Relaxed point defects in Lu2Hf2O7 (C2/m)

Each is one defect in a periodic cell, named by the atoms that it adds and removes. Nearby atoms may have rearranged, and its site needn't be the most stable one. Unless it was free, the lattice is the bulk crystal's, which may come from another functional.

One interstitial Zn atom (Hf30Lu30O105Zn, charge +1, atomic moments summing to 0.7 μB), loosely relaxed in r2SCAN:
166
Lattice="-12.6382 0 -5.4455 8.7477 0 -10.834 4.3738 -13.9471 -5.417" pbc="T T T"
Hf -1.843 -13.936 -18.433
Hf 1.548 -9.292 -18.446
O 9.552 -13.851 -17.703
O -0.628 -9.287 -17.738
O -1.874 -12.311 -17.354
O 4.963 -12.336 -17.364
O 1.526 -10.927 -17.376
O 1.517 -7.658 -17.371
O -1.888 -6.251 -17.363
Lu 2.92 -12.174 -16.297
Lu 9.715 -12.13 -16.253
Lu -0.49 -11.05 -16.282
Lu 6.313 -11.059 -16.263
Lu -0.503 -7.524 -16.289
Lu 2.907 -6.431 -16.287
Lu -3.872 -2.863 -16.237
O 0.902 -12.304 -15.213
O 7.708 -12.298 -15.171
O -2.508 -10.926 -15.195
O 4.291 -10.924 -15.198
O 11.122 -10.93 -15.16
O -2.516 -7.669 -15.214
O 4.294 -7.659 -15.177
O 0.884 -6.285 -15.198
O 0.894 -3.053 -15.196
O -2.459 -1.686 -15.128
O 3.055 -13.939 -14.839
O 9.856 -13.923 -14.792
O -0.359 -9.284 -14.827
O 6.442 -9.297 -14.81
O -3.764 -4.659 -14.819
O 3.034 -4.691 -14.806
Hf 0.868 -13.932 -14.14
Hf 7.693 -13.941 -14.114
Hf -2.536 -9.293 -14.123
Hf 4.271 -9.3 -14.103
Hf 11.08 -9.292 -14.093
Hf 0.85 -4.672 -14.108
Hf -2.525 -0.013 -14.113
O 5.765 -4.578 -13.67
O -0.973 -13.939 -13.573
O -4.381 -9.29 -13.576
O 2.423 -9.292 -13.56
O 9.229 -9.295 -13.565
O -4.369 -0.011 -13.56
O -0.98 -4.67 -13.544
Hf 3.999 -13.923 -13.048
Hf -6.222 -9.294 -13.015
Hf 0.573 -9.29 -13.024
Hf 7.384 -9.298 -13.01
Hf 3.892 -4.793 -12.991
Hf -2.836 -4.655 -13.014
Hf 0.593 -0.015 -13.033
O 1.82 -13.923 -12.344
O -1.601 -9.29 -12.319
O 5.211 -9.314 -12.302
O 1.835 -4.685 -12.301
O -5.003 -4.649 -12.31
O 8.57 -4.63 -12.306
O -1.574 -0.005 -12.322
O -2.854 -12.316 -11.961
O 3.966 -12.303 -11.96
O 0.547 -10.923 -11.951
O 4.055 -3.072 -12.012
O 0.576 -1.653 -11.957
O -6.246 -10.928 -11.946
O 7.369 -10.923 -11.92
O -6.246 -7.66 -11.937
O 0.552 -7.668 -11.926
O 7.35 -7.657 -11.94
O 3.95 -6.401 -11.934
O -2.854 -6.282 -11.933
O -2.842 -3.028 -11.93
O -6.25 -1.628 -11.947
O 7.489 -1.357 -11.631
Lu -4.867 -12.19 -10.869
Lu 1.949 -12.158 -10.874
Lu -1.474 -11.06 -10.877
Lu -1.471 -7.536 -10.856
Lu -4.863 -2.876 -10.86
Lu 1.95 -2.89 -10.854
Lu -1.452 -1.769 -10.867
Lu 8.745 -12.179 -10.832
Lu 5.35 -11.076 -10.845
Lu 5.358 -7.591 -10.809
Lu 1.924 -6.463 -10.799
Lu -4.867 -6.415 -10.847
Lu 8.738 -6.418 -10.837
Lu 5.387 -1.717 -10.789
O -6.888 -12.346 -9.804
O -0.089 -12.323 -9.794
O 6.726 -12.335 -9.762
O -3.483 -10.937 -9.784
O 3.328 -10.932 -9.776
O -3.479 -7.667 -9.767
O -6.889 -6.261 -9.774
O -0.091 -6.281 -9.751
O 6.702 -3.075 -9.791
O -6.884 -3.015 -9.777
O -0.047 -3.014 -9.78
O -3.471 -1.621 -9.788
O 3.344 -1.622 -9.812
O 3.331 -7.68 -9.721
O 6.729 -6.313 -9.741
O 2.069 -13.918 -9.432
O -8.13 -9.288 -9.413
O -1.332 -9.304 -9.406
O 5.481 -9.324 -9.373
O 2.078 -4.655 -9.398
O -4.73 -4.639 -9.386
O -8.136 -0.011 -9.411
Hf -0.078 -13.914 -8.675
Hf -3.508 -9.307 -8.704
Hf 3.301 -9.324 -8.662
Hf 6.703 -4.678 -8.67
Hf -6.907 -4.637 -8.69
Hf -0.103 -4.64 -8.686
O -8.762 -4.625 -8.154
O 1.466 -0.003 -8.175
O -5.351 -9.292 -8.148
O 1.447 -9.295 -8.14
O 4.853 -4.662 -8.132
O -1.944 -4.58 -8.12
Hf 3.006 -13.897 -7.577
Hf -0.402 -9.288 -7.605
Hf 3.008 -4.655 -7.59
Hf -10.606 -4.629 -7.61
Hf -3.798 -4.61 -7.589
Hf -7.196 -0.004 -7.61
O -2.579 -9.295 -6.897
O 4.243 -9.288 -6.869
O 0.832 -4.65 -6.885
O -5.975 -4.629 -6.875
O -9.376 -0.022 -6.904
O 4.234 0.001 -6.885
O 2.97 -12.215 -6.591
O -0.427 -10.91 -6.514
O -0.428 -7.652 -6.532
O 2.978 -6.282 -6.507
O -3.811 -6.241 -6.505
O -10.64 -3.006 -6.527
O -3.842 -2.954 -6.525
O 2.979 -3.018 -6.516
O -7.19 -1.612 -6.487
O -0.39 -1.611 -6.533
Lu -2.448 -7.549 -5.45
Lu -2.381 -1.713 -5.536
Lu 4.377 -11.056 -5.421
Lu 4.375 -7.524 -5.419
Lu 0.973 -6.435 -5.442
Lu -5.844 -2.902 -5.424
Lu 0.98 -2.881 -5.445
Lu -9.23 -1.775 -5.437
Lu 4.373 -1.766 -5.426
O -1.11 -3.063 -4.386
O 2.354 -7.659 -4.339
O -1.049 -6.345 -4.318
O 2.353 -1.651 -4.339
O -4.357 -1.769 -4.195
O 1.064 -4.647 -3.969
O -9.095 -0.006 -3.995
Hf -1.034 -4.703 -3.296
Hf 2.325 -0.015 -3.261
Zn -3.131 -2.59 -2.763
O -6.315 -0.073 -2.804
O 0.458 -0.017 -2.768

One interstitial Mg atom (Hf12Lu12MgO42), loosely relaxed in r2SCAN:
67
Lattice="-0.9714 9.2981 5.4227 -0.9714 -9.2981 5.4227 10.2072 4.649 0.0171" pbc="T T T"
O 1.391 1.571 1.002
O 4.781 3.04 0.993
O 3.545 -0.002 1.447
O 6.89 4.709 1.5
Hf 1.344 -0.023 2.147
Hf 4.738 4.653 2.136
O 2.886 4.641 2.687
O -0.456 0.076 2.805
O 6.308 0.111 2.763
Hf 1.079 -4.683 3.21
Hf 4.45 0.082 3.267
Hf 1.046 4.67 3.272
Hf 7.88 4.718 3.258
O 5.679 4.662 3.946
O 9.115 -0.02 3.964
O 2.276 0.052 3.957
O 9.091 9.271 3.96
O 7.749 -2.868 4.184
O 1.035 -6.329 4.28
O 1.06 -3.064 4.307
O 4.366 1.758 4.294
O 7.872 3.064 4.33
O 1.001 6.324 4.307
O 4.437 -1.519 4.389
O 1.085 3.098 4.444
O 7.809 6.327 4.351
O 4.396 7.521 4.361
Lu 5.873 2.917 5.328
Lu 2.428 -7.554 5.372
Lu 5.807 -2.822 5.431
Lu 2.398 -1.768 5.38
Lu 9.21 -1.82 5.381
Lu 9.213 1.724 5.386
Lu 9.221 7.547 5.447
Lu 9.175 11.157 5.421
Lu 2.406 1.754 5.47
Lu 5.833 6.362 5.485
Lu 2.391 7.47 5.49
Lu 5.907 12.255 5.493
O 7.105 1.433 6.324
O 7.173 10.823 6.418
O 3.763 -2.994 6.508
O 0.375 -1.672 6.463
O 0.34 1.563 6.501
O 7.199 7.65 6.526
O 7.278 -1.774 6.614
O 3.779 6.225 6.552
O 0.451 7.556 6.63
O 3.951 2.787 6.726
O -0.876 -4.672 6.875
O 2.489 -0.061 6.873
O 5.945 4.633 6.878
O -0.864 4.656 6.862
Hf 0.304 -0.069 7.577
Hf 7.218 -0.088 7.574
Hf 3.834 4.61 7.638
Hf 7.173 9.264 7.596
O 5.241 -0.042 7.958
O 1.941 4.487 8.024
Mg 5.15 1.942 8.16
O 8.678 4.454 8.161
Hf 3.385 -0.203 8.674
Hf 6.868 4.58 8.848
O 1.315 -0.058 9.377
O 4.625 4.777 9.467
O 3.604 1.535 9.608
O 7.135 3.71 10.587

One interstitial Mg atom (Hf12Lu12MgO42, charge +1, atomic moments summing to 0.4 μB), loosely relaxed in r2SCAN:
67
Lattice="-0.9714 9.2981 5.4227 -0.9714 -9.2981 5.4227 10.2072 4.649 0.0171" pbc="T T T"
O 1.428 1.666 1.119
O 4.765 3.039 1.093
O 6.902 4.631 1.438
O 3.537 -0.041 1.46
Hf 1.338 0.013 2.156
Hf 4.761 4.676 2.175
O 9.666 4.766 2.606
O 6.331 -0.031 2.794
O 2.914 4.667 2.752
Hf 1.09 -4.748 3.238
Hf 7.857 4.708 3.248
Hf 4.461 -0.082 3.252
Hf 1.063 4.609 3.273
O 9.125 -0.08 3.932
O 2.248 -0.032 3.965
O 5.69 4.555 3.986
O 9.085 9.285 3.966
O 1.049 -6.383 4.287
O 4.375 -1.728 4.302
O 1.018 2.948 4.313
O 4.453 7.645 4.312
O 1.085 -3.165 4.429
O 4.393 1.528 4.36
O 7.891 3.067 4.446
O 1.046 6.241 4.362
O 7.869 -3.094 4.485
O 8.122 5.692 5.016
Lu -0.924 -3.034 5.338
Lu -0.964 -6.433 5.443
Lu 2.408 -1.779 5.39
Lu 2.402 1.746 5.422
Lu 5.737 2.781 5.391
Lu 5.848 6.378 5.369
Lu 2.445 7.494 5.435
Lu 9.234 7.512 5.423
Lu 2.443 -7.553 5.459
Lu 5.813 -2.842 5.511
Lu -0.952 6.381 5.459
Lu 5.815 12.162 5.464
Mg 8.211 4.131 6.204
O 7.161 -1.364 6.308
O 0.057 -1.323 6.297
O 7.15 7.784 6.321
O 3.771 -2.984 6.526
O 3.806 3.028 6.469
O 3.903 6.254 6.497
O 0.413 7.66 6.525
O 7.344 1.844 6.62
O 7.216 10.964 6.586
O 0.479 1.804 6.672
O -0.814 -4.641 6.877
O 2.468 -0.06 6.903
O -0.846 4.61 6.874
O 6.124 4.556 6.869
Hf 0.428 0.122 7.634
Hf 7.175 0.109 7.586
Hf 3.798 4.637 7.582
Hf 7.178 9.287 7.561
O 5.285 0.216 7.954
O 8.677 4.715 8.03
O 1.962 4.665 8.098
Hf 3.513 -0.021 8.679
Hf 6.848 4.617 8.812
O 1.313 -0.031 9.427
O 4.752 4.635 9.374
O 3.477 1.58 9.802
O 6.902 2.981 9.825

One interstitial Mg atom (Hf30Lu30MgO105, charge +2), loosely relaxed in r2SCAN:
166
Lattice="-12.6382 0 -5.4455 8.7477 0 -10.834 4.3738 -13.9471 -5.417" pbc="T T T"
O -0.012 -13.942 -18.992
Hf -1.847 -13.939 -18.414
Hf 1.556 -9.295 -18.437
O 9.561 -13.938 -17.709
O -0.623 -9.29 -17.731
O 4.967 -12.359 -17.355
O 1.532 -10.929 -17.364
O 1.528 -7.658 -17.361
O -1.868 -6.274 -17.363
O -1.878 -12.32 -17.333
Lu -3.893 -12.184 -16.252
Lu 2.92 -12.181 -16.289
Lu -0.487 -11.052 -16.273
Lu 6.31 -11.071 -16.257
Lu -0.486 -7.531 -16.272
Lu -3.886 -6.431 -16.268
Lu 2.915 -6.429 -16.277
Lu 9.713 -12.155 -16.238
O -2.56 -1.604 -15.271
O 0.906 -12.313 -15.208
O 7.697 -12.318 -15.156
O -2.506 -10.928 -15.182
O 4.294 -10.931 -15.192
O 11.098 -10.912 -15.17
O -2.5 -7.66 -15.186
O 4.307 -7.663 -15.181
O 0.903 -6.284 -15.176
O 0.896 -3.07 -15.186
O -3.747 -4.609 -14.86
O 9.847 -13.927 -14.776
O -0.349 -9.291 -14.813
O 6.451 -9.308 -14.803
O 3.07 -4.694 -14.785
Hf 0.875 -13.935 -14.133
Hf -2.528 -9.296 -14.108
Hf 4.279 -9.302 -14.101
Hf 11.08 -9.281 -14.087
Hf 0.872 -4.673 -14.082
Hf -2.54 -0.009 -14.125
O -0.96 -13.941 -13.556
O -4.376 -9.295 -13.565
O 2.435 -9.286 -13.549
O 9.231 -9.293 -13.548
O -0.96 -4.659 -13.515
O 5.836 -4.639 -13.54
Hf -6.216 -9.313 -13.003
Hf 0.586 -9.278 -13.011
Hf 7.387 -9.307 -12.995
Hf 3.932 -4.781 -12.977
Hf -2.829 -4.648 -13.032
Hf 0.569 -0.029 -13.033
O 1.82 -13.929 -12.325
O -1.588 -9.29 -12.307
O 5.214 -9.309 -12.293
O 8.601 -4.692 -12.311
O -5.003 -4.646 -12.33
O 1.882 -4.634 -12.277
O -1.585 -0.018 -12.323
O 7.127 -1.821 -12.21
O 4.21 -3.006 -12.109
O -2.844 -12.309 -11.955
O 0.555 -1.662 -11.959
O 3.97 -12.322 -11.943
O -6.248 -10.952 -11.938
O 0.569 -10.909 -11.928
O 7.369 -10.935 -11.902
O -6.246 -7.676 -11.931
O 7.361 -7.666 -11.919
O 0.561 -7.647 -11.922
O 3.95 -6.382 -11.905
O -2.851 -6.27 -11.941
O -2.844 -3.026 -11.942
O -6.249 -1.632 -11.933
Lu -4.858 -12.198 -10.856
Lu 1.954 -12.157 -10.866
Lu -1.459 -11.06 -10.87
Lu -8.252 -7.529 -10.856
Lu -1.467 -7.526 -10.854
Lu -4.86 -6.421 -10.854
Lu -4.859 -2.884 -10.856
Lu 8.73 -2.891 -10.898
Lu -8.252 -1.768 -10.851
Lu -1.465 -1.768 -10.861
Lu -8.26 -11.064 -10.84
Lu 5.352 -11.074 -10.838
Lu 5.368 -7.573 -10.797
Lu 1.935 -6.45 -10.786
Lu 1.904 -2.882 -10.836
Lu 5.315 -1.724 -10.72
O -0.074 -12.359 -9.802
O -6.873 -12.316 -9.76
O -3.471 -10.95 -9.772
O -3.472 -7.669 -9.772
O -6.874 -6.263 -9.772
O 6.727 -6.239 -9.761
O -6.871 -3.019 -9.764
O -0.046 -2.998 -9.764
O 6.778 -2.943 -9.76
O -3.473 -1.624 -9.786
O 3.318 -1.638 -9.793
O 6.693 -12.36 -9.736
O 3.344 -10.965 -9.735
O 3.333 -7.674 -9.707
O -0.101 -6.259 -9.745
O 2.114 -13.941 -9.393
O -8.131 -9.292 -9.403
O -1.322 -9.308 -9.405
O 5.486 -9.318 -9.365
O -4.717 -4.645 -9.38
O 2.074 -4.644 -9.385
O -8.136 -0.02 -9.385
O -1.314 -0.003 -9.398
Hf -0.108 -13.93 -8.658
Hf -3.504 -9.311 -8.706
Hf 3.311 -9.324 -8.657
Hf -6.89 -4.643 -8.678
Hf -0.106 -4.628 -8.672
Hf 6.722 -4.604 -8.688
Hf 3.303 -0.001 -8.667
O -8.757 -4.636 -8.188
O 4.857 -4.554 -8.191
O -5.344 -9.293 -8.145
O 1.458 -9.335 -8.132
O -1.938 -4.506 -8.078
O 1.459 -0.047 -8.135
Hf 3.03 -13.93 -7.607
Hf -0.394 -9.322 -7.607
Hf -10.59 -4.664 -7.626
Hf -3.8 -4.599 -7.578
Hf 3.025 -4.64 -7.594
Hf -7.178 -0.007 -7.582
Hf -0.384 -0.003 -7.599
O -2.569 -9.318 -6.899
O 4.239 -9.311 -6.858
O -5.971 -4.611 -6.851
O 0.843 -4.646 -6.879
O -9.342 -0.036 -6.884
O 4.232 -0.004 -6.867
O -0.415 -7.673 -6.555
O 2.992 -12.353 -6.47
O -0.429 -10.963 -6.529
O 3.01 -6.27 -6.52
O -3.798 -6.234 -6.505
O -10.624 -3.054 -6.532
O 2.975 -3.011 -6.499
O -3.868 -2.94 -6.503
O -0.397 -1.64 -6.472
O -7.151 -1.591 -6.423
Lu -2.397 -1.725 -5.55
Lu -2.447 -7.572 -5.466
Lu 0.984 -6.451 -5.475
Lu -5.813 -2.894 -5.364
Lu 1.02 -2.885 -5.435
Lu -9.233 -1.791 -5.438
O -1.03 -6.382 -4.354
O 2.358 -7.646 -4.336
O 2.359 -1.656 -4.318
O -1.302 -3.009 -4.154
O -4.21 -1.821 -4.054
O 1.038 -4.629 -3.986
O -9.119 -0.035 -3.991
Hf -1.012 -4.782 -3.283
Hf 2.349 -0.032 -3.229
O -6.345 -0.125 -2.847
Mg -2.91 -2.665 -2.719
O 0.525 -0.139 -2.55

One interstitial Fe atom (FeHf12Lu12O42, charge +4, atomic moments summing to 3.8 μB), loosely relaxed in r2SCAN:
67
Lattice="-0.9714 9.2981 5.4227 -0.9714 -9.2981 5.4227 10.2072 4.649 0.0171" pbc="T T T"
Lu 6.8 2.963 0.163
O 4.777 3.009 0.95
O 1.276 1.671 1.168
O 3.47 0.014 1.503
O 6.933 4.665 1.512
Hf 4.724 4.647 2.117
Hf 1.306 -0.01 2.214
O 2.836 4.545 2.472
O 6.293 0.259 2.698
O -0.501 -0.116 2.855
Hf 1.079 4.638 3.24
Hf 4.453 0.086 3.277
Hf 7.853 4.637 3.33
O 9.113 0.018 3.925
O 5.635 4.663 3.942
O 2.27 0.041 4.017
O 9.1 9.224 3.961
O 0.96 -6.326 4.302
O 1.139 -3.064 4.255
O 7.844 -3.04 4.318
O 4.482 -1.559 4.337
O 1.079 6.245 4.329
O 4.371 7.551 4.314
O 4.331 1.738 4.37
O 1.091 3.083 4.436
O 7.805 6.289 4.357
O 7.819 2.997 4.498
Lu -0.783 -2.852 5.279
Lu 5.802 2.958 5.293
Lu 5.81 -2.865 5.421
Lu 2.462 -1.773 5.396
Lu 9.193 -1.761 5.371
Lu -0.955 6.382 5.386
Lu 2.377 1.727 5.47
Lu 5.822 6.439 5.451
Lu 2.385 7.514 5.498
Lu 9.219 7.504 5.462
Lu 2.217 -7.491 5.558
O 3.836 -2.995 6.52
O 7.233 -1.717 6.549
O 0.458 -1.631 6.489
O 0.331 1.53 6.527
O 0.342 7.711 6.456
O 7.174 7.732 6.518
O 7.305 11.045 6.505
O 3.776 6.266 6.559
O -0.992 -4.491 6.835
O -0.841 4.677 6.818
O 2.558 -0.062 6.917
O 6.688 1.733 6.936
O 4.131 2.755 6.908
O 5.974 4.692 6.874
Hf 0.361 -0.053 7.636
Hf 7.289 -0.129 7.607
Hf 7.17 9.38 7.572
Hf 3.781 4.67 7.66
O 1.926 4.367 7.972
O 5.335 0.012 8.159
Fe 5.329 1.912 8.153
O -1.422 -0.251 8.381
Hf 0.102 4.581 8.607
Hf 6.903 4.664 8.641
Hf 3.379 -0.144 8.7
O 1.441 0.141 9.444
O 3.975 1.722 9.376
O 6.544 2.753 9.395
O 4.714 4.683 9.424

One interstitial Fe atom (FeHf12Lu12O42, atomic moments summing to 2 μB), loosely relaxed in r2SCAN:
67
Lattice="-0.9714 9.2981 5.4227 -0.9714 -9.2981 5.4227 10.2072 4.649 0.0171" pbc="T T T"
O 1.363 1.621 1.085
O 4.788 3.032 1.064
O 6.95 4.652 1.427
O 3.54 -0.003 1.452
Hf 4.773 4.663 2.132
Hf 1.373 -0.015 2.156
O -0.471 -0.013 2.692
O 6.329 0.016 2.738
O 2.921 4.677 2.661
Hf 1.08 -4.671 3.241
Hf 4.474 0.033 3.247
Hf 7.888 4.664 3.224
Hf 1.092 4.653 3.261
O 5.723 4.688 3.923
O 2.292 0.009 3.969
O 9.1 -0.009 3.967
O 9.162 9.293 3.989
O 1.028 -6.291 4.333
O 1.044 -3.04 4.316
O 7.851 -2.995 4.318
O 4.442 -1.59 4.34
O 4.408 1.715 4.252
O 7.879 3.012 4.299
O 1.063 6.293 4.32
O 7.881 6.288 4.318
O 4.451 7.63 4.311
O 1.112 3.045 4.381
Lu 5.885 2.906 5.304
Lu 2.411 -7.527 5.435
Lu 5.827 -2.861 5.408
Lu 2.419 -1.783 5.404
Lu 9.228 -1.774 5.426
Lu 2.443 1.721 5.438
Lu 9.234 1.745 5.41
Lu -0.953 2.878 5.417
Lu -0.956 6.42 5.425
Lu 5.852 6.426 5.403
Lu 2.45 7.523 5.412
Lu 5.833 12.17 5.367
O 3.826 -3.006 6.477
O 0.38 -1.664 6.481
O 7.188 -1.629 6.532
O 0.419 1.604 6.494
O 7.165 1.64 6.545
O 3.819 6.262 6.498
O 0.443 7.638 6.523
O 7.232 7.668 6.501
O 7.202 10.91 6.478
O 3.899 2.935 6.582
O 5.978 4.669 6.838
O -0.854 -4.655 6.882
O 2.509 -0.084 6.871
O -0.835 4.644 6.874
Hf 0.371 -0.035 7.566
Hf 7.234 -0.013 7.622
Fe 5.027 1.752 7.565
Hf 3.82 4.649 7.6
Hf 7.198 9.295 7.578
O 1.955 4.58 8.093
O 8.727 4.654 8.099
O 5.457 0.092 8.476
Hf 3.449 0.006 8.684
Hf 6.894 4.659 8.67
O 1.312 -0.014 9.373
O 4.717 4.719 9.392
O 3.394 1.606 9.812
O 6.941 3.104 9.849

One interstitial Fe atom (FeHf12Lu12O42, charge -2, atomic moments summing to 2.1 μB), loosely relaxed in r2SCAN:
67
Lattice="-0.9714 9.2981 5.4227 -0.9714 -9.2981 5.4227 10.2072 4.649 0.0171" pbc="T T T"
Lu 3.382 1.754 0.136
O 4.749 3.048 1.159
O 3.594 -0.028 1.464
O 1.63 1.873 1.486
O 6.88 4.632 1.458
O 9.477 5.386 1.608
Hf 4.809 4.698 2.218
Hf 1.054 0.132 2.31
O 6.317 -0.143 2.718
O 2.93 4.847 2.745
Hf 8.185 4.941 3.163
Hf 1.018 -4.87 3.342
Hf 4.452 -0.05 3.264
Hf 1.089 4.711 3.307
O 9.077 -0.055 3.981
O 2.346 -0.007 4.008
O 5.668 4.655 4.034
O 7.591 6.632 3.996
O 9.103 9.312 3.998
O 7.81 -3.004 4.316
O 4.396 -1.741 4.277
O 4.514 1.594 4.35
O 8.059 3.244 4.346
O 0.887 -6.529 4.376
O 0.98 6.365 4.369
O 4.433 7.723 4.445
O 1.147 -3.326 4.543
O 1.16 3.208 4.532
Fe -0.155 -0.182 4.766
Lu 9.208 7.404 5.296
Lu 5.816 -2.912 5.437
Lu 2.425 -1.81 5.404
Lu 2.441 1.729 5.423
Lu 9.209 1.686 5.369
Lu 5.874 2.926 5.398
Lu 5.807 6.394 5.403
Lu 2.371 7.565 5.516
Lu 9.216 11.047 5.533
Lu 5.826 12.17 5.513
Lu 9.172 -2.02 5.742
O 0.325 -1.558 6.399
O 7.068 -1.489 6.44
O 0.377 1.542 6.492
O 7.248 1.649 6.473
O 3.873 2.955 6.514
O 3.718 6.188 6.506
O 7.28 7.505 6.532
O 7.174 10.807 6.536
O 3.845 -2.941 6.58
O 0.296 7.765 6.628
O -0.871 -4.702 6.938
O 2.543 -0.035 6.945
O -0.834 4.572 6.924
O 5.956 4.635 6.918
Hf 7.164 0.047 7.622
Hf 3.75 4.571 7.607
Hf 7.206 9.154 7.602
Hf 0.375 -0.018 7.656
O -1.458 -0.08 8.241
O 5.32 0.179 8.186
O 1.913 4.381 8.194
Hf 6.876 4.63 8.733
Hf 3.481 0.03 8.752
O 4.702 4.604 9.4
O 1.317 -0.005 9.452
O 3.443 1.648 9.842
O 6.857 3.005 9.846

One interstitial Fe atom (FeHf12Lu12O42, charge -4), loosely relaxed in r2SCAN:
67
Lattice="-0.9714 9.2981 5.4227 -0.9714 -9.2981 5.4227 10.2072 4.649 0.0171" pbc="T T T"
O 1.377 1.626 1.023
O 4.795 2.957 1.025
O 6.916 4.62 1.438
O 3.54 0.034 1.45
Hf 1.357 -0.004 2.121
Hf 4.723 4.572 2.122
O 9.675 4.661 2.538
O 6.324 0.28 2.638
O 2.881 4.401 2.71
Hf 1.028 -4.522 3.289
Hf 4.493 0.068 3.253
Hf 1.014 4.489 3.314
Hf 7.884 4.649 3.264
O 2.297 -0.013 3.922
O 9.063 0.037 3.948
O 5.666 4.645 3.91
O 9.125 9.39 3.927
O 4.372 7.518 4.223
O 7.904 -3.064 4.25
O 0.912 -2.859 4.339
O 4.57 -1.557 4.348
O 4.398 1.684 4.339
O 1.073 -6.132 4.405
O 0.889 2.843 4.398
O 7.814 3.104 4.463
O 1.179 6.061 4.452
O 7.842 6.189 4.476
Lu 9.269 11.277 5.126
Lu 2.42 -7.565 5.314
Lu 5.883 -2.941 5.375
Lu 9.219 -1.741 5.373
Lu 5.817 6.453 5.441
Lu 2.405 7.562 5.353
Lu 2.429 -1.752 5.457
Lu 2.391 1.721 5.528
Lu 5.803 2.905 5.484
Lu -0.966 -2.673 5.659
Lu -0.952 2.583 5.776
Fe 8.13 4.621 6.085
O 7.014 1.335 6.32
O 3.777 -3.145 6.387
O 7.064 7.948 6.352
O 3.714 3.127 6.497
O 0.437 7.636 6.522
O 7.374 11.143 6.475
O 7.263 -1.773 6.569
O 3.818 6.43 6.588
O 2.893 -0.038 6.722
O 0.697 -1.844 6.85
O 5.89 4.693 6.827
O -0.854 -4.67 6.904
O 0.67 1.69 6.929
O -0.836 4.617 6.921
Hf -0.141 -0.131 7.523
Hf 7.235 9.483 7.523
Hf 7.137 -0.099 7.613
Hf 3.785 4.749 7.604
O 1.947 4.861 8.241
O 5.353 -0.243 8.313
Hf 7.18 4.543 8.543
Hf 3.411 -0.074 8.635
O -1.234 -0.618 9.243
O 1.411 -0.003 9.391
O 6.629 2.779 9.385
O 4.69 4.669 9.388
O 3.511 1.61 9.681
Lu 4.875 2.881 10.73

One interstitial Fe atom (FeHf12Lu12O42, charge -3, atomic moments summing to 1.2 μB), loosely relaxed in r2SCAN:
67
Lattice="-0.9714 9.2981 5.4227 -0.9714 -9.2981 5.4227 10.2072 4.649 0.0171" pbc="T T T"
Lu 3.383 1.771 0.147
Lu 6.803 2.901 0.132
O 4.759 3.036 1.192
O 3.53 -0.033 1.499
O 1.636 1.872 1.497
O 6.868 4.644 1.512
O 9.52 5.272 1.601
Hf 4.818 4.711 2.246
Hf 1.121 0.091 2.294
O 2.882 4.878 2.551
O 6.291 -0.192 2.654
Hf 8.36 4.767 3.239
Hf 4.451 -0.108 3.276
Hf 1.103 4.727 3.257
Hf 1.002 -4.854 3.354
O 9.075 0.028 3.943
O 2.326 -0.069 4.044
O 7.612 3.026 4.04
O 9.096 9.304 3.967
O 7.584 6.394 4.101
O 5.329 4.668 4.157
O 7.815 -3.001 4.349
O 4.41 -1.782 4.3
O 0.988 6.401 4.301
O 0.866 -6.515 4.399
O 4.488 1.518 4.378
O 1.176 -3.323 4.54
O 4.462 7.768 4.491
O 1.213 3.285 4.558
Fe 0.134 0.02 4.826
Lu 9.187 1.964 5.134
Lu 9.2 7.389 5.241
Lu 2.42 -1.828 5.447
Lu 2.434 1.728 5.405
Lu 5.819 2.91 5.363
Lu 5.784 6.373 5.441
Lu 5.832 -2.921 5.507
Lu -0.974 6.379 5.495
Lu 2.368 7.565 5.508
Lu -1.027 -6.661 5.762
O 0.343 -1.527 6.396
O 0.344 1.476 6.396
O 7.073 -1.458 6.454
O 7.325 1.771 6.463
O 3.831 2.942 6.549
O 3.676 6.188 6.548
O 7.305 7.509 6.523
O 7.184 10.792 6.492
O 3.881 -2.889 6.65
O 0.343 7.7 6.607
O -0.882 -4.724 6.927
O -0.82 4.576 6.914
O 2.563 -0.01 6.986
O 5.941 4.633 6.951
Hf 7.223 0.138 7.559
Hf 3.742 4.56 7.638
Hf 7.205 9.164 7.583
Hf 0.397 -0.024 7.666
O -1.445 -0.033 8.249
O 5.366 0.21 8.176
O 1.911 4.345 8.241
Hf 6.886 4.64 8.749
Hf 3.53 0.056 8.769
O 4.706 4.603 9.433
O 1.335 0.019 9.476
O 6.878 3.012 9.847
O 3.464 1.672 9.86
